Relaxed structures: FrPtF6

In FrPtF6, a fraction x of the F atoms was replaced by Cl. Every composition used one cell of 8 atoms with 6 of these sites, and the atoms and the lattice relaxed.

FrPtF6 (R-3m), relaxed in PBEsol (our DFT code) (doubtful):
{"group": "R-3m", "cell": {"a": 5.773, "c": 16.069}, "sites": [["F", "18h", 0.0241, 0.512, 0.0979], ["Fr", "3a", 0, 0, 0], ["Pt", "3b", 0, 0, 0.5]]}

FrPtClF5 (Cm), relaxed in r2SCAN (our DFT code):
{"group": "Cm", "cell": {"a": 9.631, "b": 6.147, "c": 6.736, "beta": 121.99}, "sites": [["Cl", "2a", 0.319, 0, 0.609], ["F", "2a", 0.1595, 0.5, 0.4085], ["F", "4b", 0.1297, 0.2826, 0.7287], ["F", "4b", 0.3806, 0.2174, 0.2679], ["Fr", "2a", 0.4995, 0.5, 0.9897], ["Pt", "2a", 0.0014, 0.5, 0.4998]]}

FrPtClF5 (Cm), relaxed in r2SCAN-L (VASP):
{"group": "Cm", "cell": {"a": 9.639, "b": 5.903, "c": 6.797, "beta": 122.86}, "sites": [["Cl", "2a", 0.3186, 0, 0.6073], ["F", "2a", 0.1604, 0.5, 0.4069], ["F", "4b", 0.1333, 0.2716, 0.7321], ["F", "4b", 0.3757, 0.2286, 0.2641], ["Fr", "2a", 0.0017, 0, 0.9943], ["Pt", "2a", 0.0012, 0.5, 0.4992]]}

FrPtClF5 (Cm), relaxed in HSE06 (our DFT code) (doubtful: it relaxed to a cell whose proportions differ from the given one's by over 8%):
{"group": "Cm", "cell": {"a": 9.229, "b": 6.546, "c": 6.815, "beta": 117.57}, "sites": [["Cl", "2a", 0.2053, 0.5, 0.422], ["F", "2a", 0.317, 0, 0.5596], ["F", "4b", 0.0991, 0.2968, 0.7213], ["F", "4b", 0.3863, 0.2042, 0.2793], ["Fr", "2a", 0.0093, 0, 0.0182], ["Pt", "2a", 0.4977, 0, 0.499]]}

FrPtCl5F (Cm), relaxed in HSE06 (our DFT code):
{"group": "Cm", "cell": {"a": 11.402, "b": 6.755, "c": 7.274, "beta": 120.94}, "sites": [["Cl", "2a", 0.0056, 0.5, 0.8069], ["Cl", "4b", 0.1671, 0.2606, 0.6128], ["Cl", "4b", 0.3356, 0.2389, 0.3511], ["F", "2a", 0.4988, 0, 0.2179], ["Fr", "2a", 0.4886, 0.5, 0.0575], ["Pt", "2a", 0.0015, 0.5, 0.4897]]}

FrPtCl6 (R-3m), relaxed in r2SCAN (our DFT code):
{"group": "R-3m", "cell": {"a": 6.879, "c": 18.007}, "sites": [["Cl", "18h", 0.0145, 0.5072, 0.0929], ["Fr", "3a", 0, 0, 0], ["Pt", "3b", 0, 0, 0.5]]}

FrPtCl6 (R-3m), relaxed in r2SCAN-L (VASP):
{"group": "R-3m", "cell": {"a": 6.802, "c": 17.87}, "sites": [["Cl", "18h", 0.0093, 0.5047, 0.0921], ["Fr", "3a", 0, 0, 0], ["Pt", "3b", 0, 0, 0.5]]}

FrPtCl6 (R-3m), relaxed in HSE06 (our DFT code):
{"group": "R-3m", "cell": {"a": 7.006, "c": 18.066}, "sites": [["Cl", "18h", 0.0219, 0.5109, 0.0935], ["Fr", "3a", 0, 0, 0], ["Pt", "3b", 0, 0, 0.5]]}
